Relaxed surfaces of N2Ca3 (Pbca)

Miller indices refer to the conventional cell with roughly a = 6.2 Å, b = 6.5 Å, c = 17.9 Å. A slab's termination, or an adsorbate's site, needn't be the most stable one. Unless it was free, the lattice is the bulk crystal's, which may come from another functional.

A (001) slab (24 Ca and 16 N atoms), relaxed in r2SCAN:
40
Lattice="6.1749 0 0 0 6.4387 0 0 0 31.1586" pbc="T T F"
Ca 0.93 0.611 7.587
Ca 2.157 3.831 7.587
N 2.942 1.631 8.041
N 0.146 4.85 8.041
Ca 4.933 3.037 8.764
Ca 4.329 6.256 8.764
N 6.143 1.23 9.747
N 3.119 4.449 9.747
Ca 2.157 2.183 10.223
Ca 0.93 5.402 10.223
Ca 5.254 1.057 11.996
Ca 4.009 4.277 11.996
N 3.1 2.003 12.427
N 6.162 5.223 12.427
Ca 1.828 0.245 13.377
Ca 1.259 3.464 13.377
N 0.031 1.605 14.346
N 3.057 4.825 14.346
Ca 3.995 2.493 14.721
Ca 5.267 5.712 14.721
Ca 0.908 2.493 16.438
Ca 2.18 5.712 16.438
N 3.118 1.605 16.813
N 6.144 4.825 16.813
Ca 4.916 0.245 17.782
Ca 4.346 3.464 17.782
N 0.012 2.003 18.732
N 3.075 5.223 18.732
Ca 2.166 1.057 19.162
Ca 0.921 4.277 19.162
Ca 5.244 2.183 20.935
Ca 4.018 5.402 20.935
N 3.056 1.23 21.412
N 0.032 4.449 21.412
Ca 1.846 3.037 22.395
Ca 1.242 6.256 22.395
N 6.029 1.631 23.117
N 3.233 4.85 23.117
Ca 4.018 0.611 23.572
Ca 5.245 3.831 23.572

A (001) slab (24 Ca and 16 N atoms), relaxed in r2SCAN:
40
Lattice="6.1749 0 0 0 6.4387 0 0 0 31.019" pbc="T T F"
Ca 5.255 2.217 7.585
Ca 4.008 5.437 7.585
N 3.247 1.193 8.019
N 6.016 4.413 8.019
Ca 1.841 2.974 8.722
Ca 1.246 6.193 8.722
N 0.067 1.606 9.752
N 3.021 4.825 9.752
Ca 4.01 0.705 10.225
Ca 5.252 3.925 10.225
Ca 0.913 0.74 11.866
Ca 2.174 3.959 11.866
N 3.132 1.633 12.295
N 6.13 4.852 12.295
Ca 4.914 3.003 13.314
Ca 4.348 6.223 13.314
N 0.026 1.236 14.217
N 3.061 4.456 14.217
Ca 2.183 2.177 14.583
Ca 0.905 5.396 14.583
Ca 5.27 1.043 16.436
Ca 3.992 4.262 16.436
N 3.114 1.983 16.802
N 6.149 5.203 16.802
Ca 1.827 0.216 17.705
Ca 1.26 3.435 17.705
N 0.045 1.587 18.724
N 3.043 4.806 18.724
Ca 4.001 2.479 19.153
Ca 5.262 5.699 19.153
Ca 0.922 2.514 20.794
Ca 2.165 5.734 20.794
N 3.154 1.614 21.267
N 6.108 4.833 21.267
Ca 4.929 0.245 22.297
Ca 4.334 3.465 22.297
N 0.159 2.026 23
N 2.928 5.245 23
Ca 2.167 1.002 23.434
Ca 0.92 4.221 23.434

A (010) slab (48 Ca and 32 N atoms), relaxed in r2SCAN:
80
Lattice="6.1749 0 0 0 17.8337 0 0 0 27.4477" pbc="T T F"
Ca 3.793 3.298 7.938
Ca 0.705 5.619 7.938
Ca 2.259 12.407 8.178
Ca 5.346 14.343 8.178
Ca 0.709 1.006 8.369
Ca 3.796 7.91 8.369
N 5.851 3.495 8.926
N 2.764 5.422 8.926
N 2.948 9.962 8.97
N 0.154 12.392 9.025
N 3.242 14.358 9.025
N 6.036 16.789 8.97
N 2.812 1.582 9.24
N 5.899 7.335 9.24
Ca 0.7 9.757 9.226
Ca 3.787 16.993 9.226
Ca 1.778 3.6 10.193
Ca 4.866 5.317 10.193
Ca 4.432 11.277 10.17
Ca 1.344 15.474 10.17
Ca 4.764 2.143 10.786
Ca 1.677 6.774 10.786
Ca 1.022 12.503 11.215
Ca 4.109 14.247 11.215
Ca 2.085 0.88 11.571
Ca 5.173 8.037 11.571
N 0.056 10.14 11.625
N 3.144 16.61 11.625
N 3.265 12.164 12.121
N 0.178 14.586 12.121
N 3.102 3.23 12.174
N 0.014 5.687 12.174
N 6.174 1.37 12.528
N 3.086 7.547 12.528
Ca 2.272 9.81 12.451
Ca 5.36 16.94 12.451
Ca 0.829 3.615 13.175
Ca 3.917 5.301 13.175
Ca 4.98 11.091 13.436
Ca 1.892 15.659 13.436
Ca 4.282 2.174 14.012
Ca 1.195 6.742 14.012
Ca 2.258 12.532 14.273
Ca 5.346 14.218 14.273
N 3.089 10.287 14.92
N 0.001 16.464 14.92
Ca 0.815 0.893 14.996
Ca 3.903 8.024 14.996
N 5.997 3.248 15.326
N 2.91 5.669 15.326
N 6.161 12.147 15.273
N 3.073 14.604 15.273
N 3.031 1.224 15.823
N 6.119 7.693 15.823
Ca 1.002 9.797 15.876
Ca 4.09 16.954 15.876
Ca 2.066 3.586 16.233
Ca 5.153 5.331 16.233
Ca 4.498 11.06 16.662
Ca 1.411 15.691 16.662
Ca 4.83 2.36 17.277
Ca 1.743 6.557 17.277
Ca 1.309 12.517 17.254
Ca 4.397 14.233 17.254
Ca 2.388 0.841 18.221
Ca 5.475 8.076 18.221
N 0.275 10.499 18.208
N 3.363 16.251 18.208
N 2.933 3.475 18.423
N 6.02 5.441 18.423
N 0.139 1.045 18.478
N 3.226 7.872 18.478
N 3.411 12.412 18.522
N 0.324 14.339 18.522
Ca 2.379 9.923 19.079
Ca 5.466 16.827 19.079
Ca 0.828 3.49 19.27
Ca 3.916 5.427 19.27
Ca 5.47 12.215 19.51
Ca 2.382 14.536 19.51

A (111) slab (72 Ca and 48 N atoms), relaxed in r2SCAN:
120
Lattice="8.9211 0 0 4.274 18.3821 0 0 0 28.2942" pbc="T T F"
Ca 6.028 3.226 7.594
Ca 5.571 6.117 7.961
N 7.515 4.968 8.1
N 3.924 4.524 8.172
Ca 3.797 14.829 8.165
Ca 8.897 6.936 8.283
Ca 1.567 3.986 8.571
N 10.441 15.754 8.831
Ca 11.074 17.958 8.79
Ca 3.498 1.066 8.99
Ca 10.003 13.522 9.07
N 5.551 15.779 9.119
Ca 10.502 9.957 9.3
N 5.771 1.717 9.351
N 8.311 8.886 9.41
N 3.693 9.043 9.402
Ca 4.675 11.196 9.503
Ca 7.983 15.884 9.465
Ca 3.239 6.702 9.554
N 1.492 1.988 9.754
N 3.406 13.134 9.83
Ca 6.047 8.5 10.088
Ca 5.335 17.801 10.067
Ca 4.654 3.838 10.247
N 10.013 6.022 10.186
N 8.057 13.386 10.288
Ca 7.633 5.227 10.427
N 5.463 6.235 10.45
Ca 8.137 2.045 10.469
Ca 5.756 14.072 10.633
Ca 7.984 11.054 10.783
Ca 11.544 15.633 10.94
N 7.669 17.905 10.889
N 12.049 17.994 10.957
Ca 9.291 8.073 11.401
Ca 5.527 0.33 11.493
N 10.291 10.366 11.644
N 5.76 10.492 11.59
Ca 3.556 9.352 11.8
Ca 2.451 1.601 11.919
Ca 1.455 4.562 12.029
Ca 11.494 12.45 12.036
N 8.082 3.67 12.254
N 3.695 3.593 12.422
Ca 8.46 13.906 12.502
Ca 4.677 5.948 12.636
N 10.668 14.65 12.935
N 6.044 14.64 13.024
Ca 6.847 16.892 12.984
Ca 5.99 3.034 13.245
Ca 12.484 18.262 13.267
Ca 5.836 12.179 13.356
Ca 6.296 8.935 13.517
N 3.914 7.942 13.637
N 8.438 7.98 13.645
Ca 7.916 5.635 13.846
N 1.487 0.663 13.904
N 6.005 0.713 13.89
Ca 9.407 10.259 13.875
Ca 3.882 14.756 14.019
Ca 10.06 16.606 14.275
Ca 9.181 2.72 14.419
Ca 1.751 7.345 14.449
N 3.662 12.267 14.404
N 8.18 12.317 14.39
N 1.229 5 14.649
N 5.753 5.038 14.657
Ca 3.372 4.045 14.777
Ca 3.831 0.8 14.938
Ca 3.677 9.946 15.049
Ca 10.378 13.1 15.027
Ca 7.094 14.47 15.31
N 7.897 16.722 15.271
N 12.194 16.712 15.359
Ca 4.99 7.031 15.658
Ca 5.481 17.456 15.793
N 5.973 9.386 15.872
N 10.507 9.309 16.041
Ca 7.095 0.53 16.258
Ca 8.212 8.417 16.265
Ca 7.216 11.378 16.375
Ca 6.112 3.628 16.495
N 3.907 2.488 16.704
N 8.297 2.614 16.651
Ca 4.14 12.649 16.801
Ca 9.298 4.907 16.893
N 10.814 13.368 17.337
N 6.272 13.457 17.405
Ca 11.318 15.729 17.354
Ca 1.683 1.925 17.512
Ca 8.185 17.29 17.661
N 4.204 6.744 17.844
Ca 10.451 10.935 17.826
Ca 2.034 7.752 17.867
Ca 5.014 9.141 18.047
N 5.885 17.976 18.006
N 8.576 6.958 18.108
Ca 3.621 4.48 18.206
Ca 8.606 13.561 18.227
N 8.175 10.992 18.54
N 10.535 18.227 18.464
Ca 6.428 6.278 18.74
Ca 4.992 1.783 18.791
Ca 5.959 15.478 18.829
N 5.974 3.937 18.892
N 1.356 4.093 18.884
N 3.896 11.263 18.943
Ca 8.086 3.023 18.994
N 8.39 15.582 19.175
Ca 12.859 17.84 19.224
Ca 6.169 11.914 19.304
Ca 11.789 13.404 19.504
N 12.422 15.608 19.463
Ca 8.1 8.994 19.723
Ca 9.692 6.043 20.011
N 5.744 8.455 20.122
Ca 10.144 16.533 20.129
N 2.152 8.012 20.194
Ca 4.096 6.863 20.333
Ca 3.639 9.754 20.701

A (100) slab (48 Ca and 32 N atoms), relaxed in r2SCAN:
80
Lattice="6.4387 0 0 0 17.8337 0 0 0 26.7913" pbc="T T F"
Ca 2.591 0.842 7.845
Ca 0.629 9.759 7.845
Ca 3.666 7.739 7.929
Ca 5.992 16.656 7.929
Ca 4.055 3.863 7.965
Ca 5.603 12.78 7.965
N 4.674 0.797 8.847
N 2.032 3.127 8.805
N 4.783 5.823 8.846
N 1.574 7.889 8.8
N 4.984 9.714 8.847
N 1.187 12.044 8.805
N 4.875 14.74 8.846
N 1.645 16.806 8.8
Ca 1.057 5.362 9.237
Ca 2.162 14.279 9.237
Ca 0.024 2.029 9.853
Ca 3.195 10.946 9.853
Ca 5.765 7.76 9.977
Ca 3.893 16.677 9.977
Ca 3.189 2.059 10.629
Ca 0.031 10.976 10.629
Ca 4.009 5.222 10.988
Ca 2.34 7.967 11.003
Ca 5.649 14.139 10.988
Ca 0.879 16.883 11.003
N 1.601 5.708 11.662
N 1.619 14.625 11.662
N 1.295 1.267 11.818
N 1.924 10.184 11.818
N 4.889 3.15 11.887
N 4.769 12.067 11.887
N 4.517 7.557 11.996
N 5.141 16.474 11.996
Ca 0.831 3.546 12.581
Ca 2.389 12.463 12.581
Ca 5.465 0.889 12.822
Ca 4.193 9.806 12.822
Ca 6.281 6.555 13.12
Ca 3.377 15.472 13.12
Ca 3.062 6.555 13.671
Ca 0.158 15.472 13.671
Ca 2.245 0.889 13.97
Ca 0.974 9.806 13.97
Ca 4.05 3.546 14.21
Ca 5.608 12.463 14.21
N 1.298 7.557 14.795
N 1.922 16.474 14.795
N 1.67 3.15 14.905
N 1.55 12.067 14.905
N 4.514 1.267 14.973
N 5.144 10.184 14.973
N 4.82 5.708 15.129
N 4.838 14.625 15.129
Ca 0.79 5.222 15.803
Ca 5.56 7.967 15.789
Ca 2.429 14.139 15.803
Ca 4.098 16.883 15.789
Ca 6.408 2.059 16.163
Ca 3.25 10.976 16.163
Ca 2.546 7.76 16.814
Ca 0.674 16.677 16.814
Ca 3.244 2.029 16.938
Ca 6.414 10.946 16.938
Ca 4.276 5.362 17.554
Ca 5.382 14.279 17.554
N 1.455 0.797 17.944
N 1.564 5.823 17.946
N 1.765 9.714 17.944
N 1.655 14.74 17.946
N 5.251 3.127 17.987
N 4.793 7.889 17.991
N 4.407 12.044 17.987
N 4.865 16.806 17.991
Ca 0.835 3.863 18.826
Ca 2.384 12.78 18.826
Ca 5.81 0.842 18.947
Ca 0.446 7.739 18.862
Ca 3.848 9.759 18.947
Ca 2.773 16.656 18.862
